Relaxed structures from a DFT study of F on O's site in amorphous In-Zn oxide (In:Zn = 1:3)

They can include metastable forms and reference structures, such as a clean host or a free molecule. Learned potentials proposed many of the starting structures, and made any amorphous part.

A periodic cell (FIn18O80Zn54, charge +1), relaxed in r2SCAN:
153
Lattice="12.3602 0 0 0 12.3602 0 0 0 12.3602" pbc="T T T"
O 11.156 9.954 0.083
O 4.977 6.939 0.376
O 1.099 7.979 0.44
Zn 3.565 1.523 0.507
Zn 0.702 9.941 0.518
O 2.86 4.872 0.748
O 11.479 3.268 0.933
In 1.179 3.594 0.892
O 6.821 4.311 0.88
O 6.564 0.865 0.967
O 1.573 1.439 1.017
Zn 8.824 3.993 1.022
Zn 11.574 7.078 1.026
O 3.895 11.904 0.959
Zn 4.051 8.559 1.342
Zn 8.412 0.256 1.438
Zn 2.044 6.52 1.359
O 10.334 12.179 1.449
O 9.698 5.625 1.495
O 8.83 8.644 1.462
Zn 10.906 1.634 1.808
Zn 6.297 2.641 1.763
Zn 5.964 5.889 1.766
O 8.936 2.221 1.853
Zn 10.377 9.958 1.894
Zn 2.207 12.051 1.931
O 4.411 2.273 1.981
O 0.317 5.616 1.959
O 1.145 10.519 2.328
Zn 3.656 3.955 2.409
Zn 11.051 4.577 2.41
In 5.446 12.023 2.378
In 7.131 9.234 2.467
O 5.1 9.765 2.529
Zn 8.965 6.925 2.614
O 11.468 8.279 2.556
O 7.485 11.35 2.645
O 2.869 7.681 2.694
O 7 7.112 2.88
Zn 1.074 8.613 2.896
O 1.827 3.615 2.961
O 4.82 5.159 3.303
O 11.818 1.679 3.58
Zn 1.408 1.925 3.716
O 2.383 0.283 3.77
O 6.644 2.359 3.815
Zn 1.194 5.273 3.774
O 10.105 10.532 3.803
In 8.663 2.541 3.888
O 10.066 3.971 4.003
Zn 11.008 12.284 4.079
Zn 3.923 6.662 4.182
Zn 1.466 10.915 4.392
O 9.437 7.094 4.541
Zn 8.303 11.174 4.506
O 5.203 12.093 4.509
Zn 5.666 3.939 4.614
In 10.834 8.698 4.572
O 7.203 9.379 4.618
O 9.264 0.731 4.678
O 0.523 9.03 4.801
In 5.087 9.848 4.849
Zn 3.606 0.91 5.109
Zn 11.631 3.016 5.052
O 12.159 4.891 5.059
O 2.237 6.192 5.126
In 7.213 7.255 5.096
O 2.987 9.834 5.144
O 7.098 5.109 5.181
Zn 10.312 5.505 5.205
O 5.101 7.669 5.39
O 0.071 11.916 5.429
Zn 2.015 8.069 5.564
In 6.423 1.118 5.681
O 4.684 2.539 5.714
O 1.738 2.554 5.726
O 7.527 11.724 6.32
O 10.2 9.292 6.529
Zn 9.521 1.216 6.575
Zn 0.656 5.616 6.585
O 7.852 2.4 6.658
Zn 11.614 10.644 6.657
O 2.843 0.098 6.758
In 0.843 0.997 6.77
O 11.319 2.244 6.844
In 3.172 3.604 6.903
In 7.918 4.841 7.005
O 9.96 5.041 7.09
O 12.021 7.159 7.088
O 5.001 9.895 7.07
O 7.959 7.071 7.187
In 2.947 10.356 7.226
Zn 10.094 7.393 7.349
Zn 4.804 7.876 7.349
Zn 8.945 10.559 7.313
O 4.257 5.35 7.415
O 10.283 11.989 7.428
O 2.697 8.067 7.528
O 0.856 10.264 7.66
Zn 6.357 10.984 7.79
F 5.677 0.589 7.886
O 1.577 4.739 8.006
Zn 0.704 8.317 8.098
Zn 10.702 3.605 8.181
Zn 2.827 6.281 8.402
Zn 3.721 0.54 8.461
Zn 7.483 2.342 8.579
O 3.413 2.448 8.67
O 7.755 10.018 8.732
O 7.09 4.322 8.79
O 0.708 0.787 8.922
Zn 5.438 5.4 8.896
O 9.463 2.07 9.023
In 10.925 0.564 9.158
O 5.551 7.398 9.166
In 7.678 7.859 9.189
O 3.081 11.203 9.25
O 9.848 7.798 9.254
In 0.963 10.991 9.642
O 11.294 4.592 9.807
Zn 0.94 4.864 9.884
Zn 1.944 2.045 9.97
O 0.722 8.815 9.986
O 11.182 10.986 9.98
Zn 4.712 2.657 10.164
Zn 10.047 5.985 10.29
O 2.425 6.225 10.342
O 6.671 2.166 10.372
O 5.064 4.513 10.638
In 11.054 8.908 10.598
Zn 7.494 10.618 10.623
O 5.704 11.416 10.596
O 8.119 6.217 10.767
Zn 8.837 1.671 10.939
O 3.557 1.257 10.986
In 7.173 4.359 11.047
O 1.02 3.305 11.089
Zn 2.109 8.01 11.114
O 11.209 1.198 11.212
Zn 5.397 8.134 11.158
O 7.271 8.769 11.192
Zn 11.145 3.274 11.314
In 3.746 11.202 11.295
O 8.521 12.169 11.366
Zn 6.373 0.575 11.471
O 9.081 3.467 11.506
Zn 3.869 5.622 11.651
O 3.72 9.093 11.721
O 1.474 11.366 11.669
O 10.593 7.212 11.752
Zn 10.41 11.68 11.874
Zn 0.516 0.701 12.007
Zn 8.624 7.612 12.162

A periodic cell (FIn18O80Zn54, charge +1), relaxed in HSE06:
153
Lattice="12.3602 0 0 0 12.3602 0 0 0 12.3602" pbc="T T T"
O 11.141 9.969 0.071
O 4.975 6.934 0.372
O 1.091 7.989 0.435
Zn 3.56 1.509 0.51
Zn 0.686 9.95 0.517
O 2.83 4.876 0.735
O 11.487 3.269 0.93
In 1.177 3.583 0.891
O 6.825 4.313 0.869
O 6.561 0.852 0.993
O 1.57 1.44 1.012
Zn 8.819 4 1.011
Zn 11.569 7.088 1.028
O 3.895 11.897 0.972
Zn 4.046 8.548 1.339
Zn 2.018 6.52 1.358
O 10.325 12.188 1.441
Zn 8.41 0.259 1.461
O 9.696 5.628 1.502
O 8.808 8.643 1.465
Zn 10.899 1.642 1.817
Zn 6.299 2.638 1.767
Zn 5.966 5.885 1.77
O 8.934 2.232 1.862
O 4.414 2.314 1.944
Zn 10.36 9.961 1.887
Zn 2.207 12.061 1.943
O 0.307 5.63 1.972
O 1.144 10.527 2.325
Zn 3.644 3.973 2.392
Zn 11.049 4.579 2.404
In 5.455 11.987 2.37
In 7.129 9.217 2.487
O 5.109 9.751 2.53
Zn 8.973 6.93 2.625
O 11.454 8.297 2.552
O 7.483 11.325 2.641
O 2.857 7.678 2.686
O 7.006 7.105 2.893
Zn 1.065 8.626 2.891
O 1.818 3.62 2.951
O 4.817 5.154 3.306
O 11.819 1.686 3.584
Zn 1.408 1.937 3.73
O 2.382 0.295 3.776
O 6.662 2.374 3.826
Zn 1.181 5.266 3.783
O 10.104 10.539 3.805
In 8.671 2.541 3.887
O 10.056 3.973 4.003
Zn 11.01 12.292 4.098
Zn 3.916 6.656 4.181
Zn 1.466 10.922 4.392
Zn 8.302 11.172 4.495
O 5.215 12.088 4.493
Zn 5.675 3.944 4.623
O 9.449 7.107 4.552
In 10.83 8.714 4.56
O 7.184 9.369 4.623
O 9.272 0.748 4.678
O 0.511 9.033 4.797
In 5.074 9.837 4.841
Zn 3.614 0.893 5.119
Zn 11.605 3.013 5.058
O 12.152 4.88 5.067
O 2.224 6.209 5.119
In 7.209 7.257 5.1
O 2.984 9.838 5.149
O 7.086 5.129 5.216
Zn 10.308 5.502 5.211
O 5.099 7.67 5.385
O 0.079 11.926 5.441
Zn 2.004 8.079 5.567
In 6.429 1.124 5.665
O 1.763 2.543 5.743
O 4.696 2.525 5.72
O 7.541 11.734 6.295
O 10.212 9.303 6.517
Zn 9.517 1.21 6.584
Zn 0.66 5.616 6.582
O 7.845 2.383 6.657
Zn 11.628 10.648 6.664
O 2.84 0.088 6.766
In 0.85 1.001 6.771
O 11.33 2.235 6.848
In 3.186 3.581 6.919
In 7.92 4.87 7.021
O 9.948 5.025 7.088
O 12.028 7.152 7.114
O 4.986 9.898 7.051
O 7.965 7.083 7.191
In 2.945 10.358 7.226
Zn 4.797 7.889 7.346
Zn 8.963 10.562 7.327
O 4.255 5.318 7.425
Zn 10.106 7.429 7.358
O 10.291 11.989 7.439
O 2.7 8.061 7.53
O 0.869 10.259 7.666
Zn 6.371 10.97 7.726
F 5.678 0.556 7.889
O 1.581 4.726 8.002
Zn 0.718 8.317 8.108
Zn 10.698 3.602 8.182
Zn 2.829 6.262 8.395
Zn 3.728 0.523 8.464
Zn 7.492 2.349 8.573
O 3.428 2.433 8.671
O 7.741 10.015 8.714
O 7.097 4.321 8.786
O 0.713 0.781 8.914
Zn 5.446 5.401 8.898
O 9.478 2.054 9.014
In 10.942 0.559 9.157
O 5.561 7.396 9.153
In 7.68 7.861 9.188
O 9.845 7.823 9.263
O 3.08 11.189 9.257
In 0.969 10.987 9.64
O 11.293 4.594 9.812
Zn 0.941 4.857 9.88
Zn 1.959 2.049 9.965
O 0.715 8.823 9.992
O 11.197 10.986 9.97
Zn 4.726 2.65 10.168
Zn 10.052 5.998 10.292
O 2.428 6.227 10.338
O 6.684 2.163 10.375
O 5.078 4.508 10.638
In 11.06 8.919 10.6
Zn 7.471 10.616 10.601
O 5.691 11.407 10.661
O 8.118 6.212 10.752
Zn 8.837 1.675 10.915
O 3.564 1.254 10.985
In 7.179 4.36 11.044
O 1.025 3.297 11.09
Zn 2.104 8.009 11.113
O 11.213 1.19 11.203
Zn 5.399 8.134 11.156
O 7.275 8.761 11.17
Zn 11.146 3.269 11.312
In 3.737 11.196 11.305
O 8.509 12.171 11.343
Zn 6.393 0.575 11.487
O 9.077 3.468 11.499
Zn 3.869 5.606 11.649
O 10.588 7.232 11.748
O 3.72 9.093 11.72
O 1.476 11.365 11.66
Zn 10.389 11.691 11.867
Zn 0.522 0.698 11.999
Zn 8.625 7.621 12.15

A periodic cell (FIn18O80Zn54, charge -1), relaxed in r2SCAN:
153
Lattice="12.3602 0 0 0 12.3602 0 0 0 12.3602" pbc="T T T"
O 11.127 9.949 0.087
Zn 3.675 1.619 0.418
O 4.984 6.939 0.439
O 1.062 7.997 0.44
Zn 0.677 9.95 0.534
O 6.52 0.939 0.879
O 1.609 1.457 0.873
In 1.183 3.598 0.909
O 6.798 4.314 0.895
O 2.801 4.973 0.946
O 3.884 12.022 0.874
O 11.467 3.251 0.967
Zn 8.786 3.97 1.032
Zn 11.566 7.113 1.042
Zn 8.351 0.281 1.352
Zn 2.006 6.607 1.426
Zn 4.083 8.526 1.353
O 10.28 12.163 1.441
O 9.641 5.617 1.495
O 8.803 8.683 1.479
Zn 10.893 1.601 1.809
Zn 6.239 2.674 1.775
Zn 5.923 5.888 1.792
O 8.931 2.21 1.863
Zn 10.345 10.018 1.894
Zn 2.207 12.171 1.911
O 0.256 5.641 1.998
O 4.41 2.126 2.161
O 1.157 10.606 2.316
Zn 11.009 4.575 2.394
In 7.082 9.295 2.438
In 5.372 12.187 2.389
Zn 3.64 3.856 2.471
O 11.467 8.347 2.544
O 5.06 9.839 2.512
Zn 8.913 6.935 2.595
O 7.419 11.43 2.624
O 2.853 7.767 2.737
O 6.968 7.152 2.879
Zn 1.072 8.703 2.91
O 1.788 3.567 2.992
O 4.788 5.122 3.329
O 11.825 1.657 3.582
O 2.409 0.309 3.794
O 6.63 2.365 3.826
Zn 1.173 5.256 3.753
O 10.083 10.566 3.819
Zn 1.405 1.939 3.871
In 8.636 2.549 3.89
O 10.045 3.981 4.012
Zn 11.017 12.288 4.131
Zn 3.894 6.649 4.188
Zn 1.476 10.969 4.385
O 9.453 7.081 4.51
In 10.803 8.717 4.55
Zn 8.272 11.22 4.471
O 5.167 12.116 4.532
O 7.198 9.411 4.584
O 9.275 0.754 4.683
Zn 5.627 3.934 4.676
O 0.481 9.094 4.798
In 5.06 9.883 4.805
Zn 11.539 2.975 5.039
O 12.199 4.797 5.083
O 7.088 5.129 5.139
O 2.18 6.234 5.074
In 7.203 7.285 5.079
O 2.957 9.842 5.132
Zn 3.564 0.968 5.231
Zn 10.407 5.539 5.188
O 5.092 7.686 5.34
O 0.102 11.954 5.467
Zn 1.941 8.083 5.557
In 6.413 1.106 5.705
O 4.775 2.526 5.821
O 1.948 2.461 5.852
O 7.534 11.726 6.309
O 10.206 9.26 6.525
Zn 9.508 1.206 6.593
O 7.873 2.413 6.636
Zn 0.804 5.52 6.561
Zn 11.623 10.634 6.645
O 11.317 2.248 6.845
O 2.911 0.085 6.928
In 0.869 1.012 6.859
In 7.972 4.851 6.925
O 12.084 7.072 7.028
O 5.017 9.894 7.004
O 10.001 5.061 7.059
O 7.973 7.087 7.152
In 2.938 10.294 7.214
Zn 10.159 7.352 7.337
Zn 4.784 7.889 7.3
Zn 8.943 10.537 7.286
In 3.399 3.357 7.38
O 4.29 5.364 7.389
O 10.269 11.965 7.403
O 2.701 7.996 7.493
O 0.828 10.159 7.625
Zn 6.349 10.968 7.782
F 5.666 0.533 7.918
O 1.622 4.671 8.054
Zn 0.719 8.228 8.103
Zn 10.7 3.604 8.169
Zn 2.879 6.222 8.445
Zn 7.477 2.392 8.556
Zn 3.705 0.365 8.67
O 7.223 4.378 8.747
Zn 5.603 5.544 8.742
O 7.77 10.051 8.738
O 0.637 0.648 8.912
O 9.446 2.036 9.012
O 5.596 7.521 9.105
In 10.905 0.517 9.157
O 9.873 7.787 9.228
In 7.708 7.906 9.169
O 3.053 10.809 9.248
In 0.952 10.92 9.604
O 11.238 4.597 9.786
Zn 0.874 4.882 9.863
Zn 4.71 2.956 9.957
O 0.703 8.724 9.983
O 11.144 10.929 9.963
O 6.611 2.241 10.319
Zn 10.035 5.993 10.289
O 2.401 6.152 10.372
O 3.471 0.803 10.499
Zn 2.25 2.276 10.463
O 5.253 4.875 10.504
In 11.057 8.889 10.607
O 5.685 11.397 10.605
Zn 7.456 10.628 10.655
O 8.143 6.259 10.772
Zn 8.782 1.658 10.915
In 7.199 4.408 11.042
O 0.848 3.361 11.119
Zn 2.116 7.943 11.126
O 11.173 1.164 11.217
Zn 5.389 7.993 11.163
O 7.261 8.77 11.194
Zn 11.118 3.248 11.325
In 3.704 11.094 11.28
Zn 6.208 0.657 11.38
O 8.499 12.171 11.384
O 9.062 3.445 11.511
O 3.669 3.128 11.608
O 1.419 11.298 11.649
Zn 3.795 5.23 11.686
O 3.711 9.023 11.748
O 10.576 7.211 11.771
Zn 0.522 0.655 11.913
Zn 10.39 11.668 11.858
Zn 8.612 7.648 12.169

A periodic cell (FIn18O80Zn54, charge -1), relaxed in HSE06:
153
Lattice="12.3602 0 0 0 12.3602 0 0 0 12.3602" pbc="T T T"
O 11.106 9.968 0.075
Zn 3.65 1.596 0.38
O 1.059 8.012 0.444
O 4.998 6.95 0.452
Zn 0.656 9.971 0.529
O 6.537 0.922 0.908
O 1.609 1.444 0.87
In 1.205 3.566 0.884
O 6.809 4.314 0.893
O 2.781 4.968 0.928
O 3.889 11.996 0.888
O 11.494 3.258 0.962
Zn 8.79 3.979 1.036
Zn 11.565 7.127 1.045
Zn 8.356 0.286 1.406
Zn 1.985 6.597 1.423
Zn 4.078 8.522 1.357
O 10.268 12.175 1.444
O 9.646 5.624 1.509
O 8.774 8.684 1.484
Zn 10.9 1.614 1.815
Zn 6.24 2.669 1.771
Zn 5.929 5.886 1.802
O 8.94 2.226 1.879
Zn 10.323 10.02 1.889
Zn 2.21 12.172 1.915
O 0.252 5.673 2.022
O 4.409 2.134 2.113
O 1.156 10.608 2.314
Zn 3.636 3.855 2.448
Zn 11.024 4.579 2.387
In 5.373 12.167 2.381
O 11.443 8.37 2.539
In 7.075 9.279 2.467
O 5.067 9.822 2.528
Zn 8.925 6.944 2.613
O 7.407 11.408 2.636
O 2.842 7.755 2.73
O 6.978 7.144 2.903
Zn 1.061 8.707 2.895
O 1.784 3.564 2.972
O 4.782 5.108 3.333
O 11.826 1.659 3.588
O 2.407 0.311 3.8
O 6.64 2.382 3.839
Zn 1.172 5.24 3.76
O 10.074 10.571 3.824
Zn 1.407 1.941 3.866
In 8.638 2.554 3.895
O 10.039 3.981 4.008
Zn 11.01 12.295 4.143
Zn 3.892 6.641 4.186
Zn 1.471 10.967 4.38
O 9.467 7.095 4.528
In 10.803 8.733 4.542
Zn 8.263 11.22 4.469
O 5.173 12.115 4.518
O 7.178 9.401 4.6
O 9.273 0.77 4.682
Zn 5.625 3.937 4.696
O 0.476 9.083 4.785
In 5.047 9.877 4.801
Zn 11.529 2.976 5.044
O 12.192 4.794 5.081
O 2.177 6.238 5.074
In 7.195 7.285 5.09
O 2.954 9.846 5.141
Zn 3.561 0.945 5.246
O 7.07 5.145 5.182
Zn 10.398 5.53 5.192
O 5.088 7.684 5.347
O 0.099 11.951 5.472
Zn 1.942 8.088 5.554
In 6.408 1.117 5.69
O 4.766 2.509 5.838
O 1.935 2.449 5.86
O 7.528 11.744 6.294
O 10.206 9.275 6.51
Zn 9.505 1.206 6.595
O 7.863 2.4 6.635
Zn 0.79 5.537 6.552
Zn 11.625 10.638 6.657
O 11.319 2.239 6.845
O 2.898 0.081 6.944
In 0.862 1.003 6.855
In 7.973 4.872 6.944
O 12.074 7.08 7.042
O 4.999 9.906 6.99
O 9.99 5.045 7.058
O 7.977 7.092 7.158
In 2.932 10.304 7.214
Zn 10.156 7.39 7.34
Zn 4.778 7.917 7.306
Zn 8.944 10.541 7.29
In 3.358 3.331 7.386
O 4.278 5.291 7.423
O 10.262 11.966 7.409
O 2.704 7.987 7.497
O 0.835 10.154 7.624
Zn 6.348 10.973 7.74
F 5.65 0.519 7.941
O 1.6 4.676 8.048
Zn 0.729 8.229 8.105
Zn 10.7 3.6 8.17
Zn 2.873 6.202 8.435
Zn 7.498 2.394 8.554
Zn 3.698 0.355 8.7
O 7.22 4.369 8.746
O 7.749 10.04 8.711
Zn 5.599 5.537 8.756
O 0.622 0.623 8.892
O 9.465 2.029 9.007
O 5.605 7.509 9.09
In 10.906 0.502 9.156
O 9.869 7.812 9.235
In 7.708 7.904 9.167
O 3.05 10.802 9.249
In 0.954 10.91 9.597
O 11.238 4.6 9.794
Zn 0.87 4.877 9.866
O 11.153 10.923 9.948
Zn 4.791 2.949 10.018
O 0.692 8.726 9.985
O 6.648 2.223 10.333
Zn 2.327 2.367 10.311
Zn 10.051 6.016 10.288
O 2.398 6.154 10.37
O 3.444 0.79 10.541
O 5.288 4.871 10.527
In 11.059 8.904 10.608
Zn 7.448 10.621 10.622
O 5.677 11.382 10.649
O 8.153 6.261 10.757
Zn 8.801 1.668 10.902
In 7.229 4.422 11.048
O 0.867 3.326 11.1
Zn 2.109 7.949 11.128
O 11.184 1.155 11.203
Zn 5.396 8.004 11.174
O 7.269 8.762 11.169
Zn 11.134 3.243 11.323
In 3.698 11.09 11.287
O 8.493 12.175 11.345
Zn 6.273 0.623 11.404
O 9.071 3.452 11.517
O 3.664 3.136 11.591
O 1.418 11.291 11.63
Zn 3.784 5.221 11.669
O 3.713 9.023 11.745
Zn 0.584 0.69 11.832
O 10.575 7.236 11.769
Zn 10.382 11.692 11.862
Zn 8.616 7.66 12.161
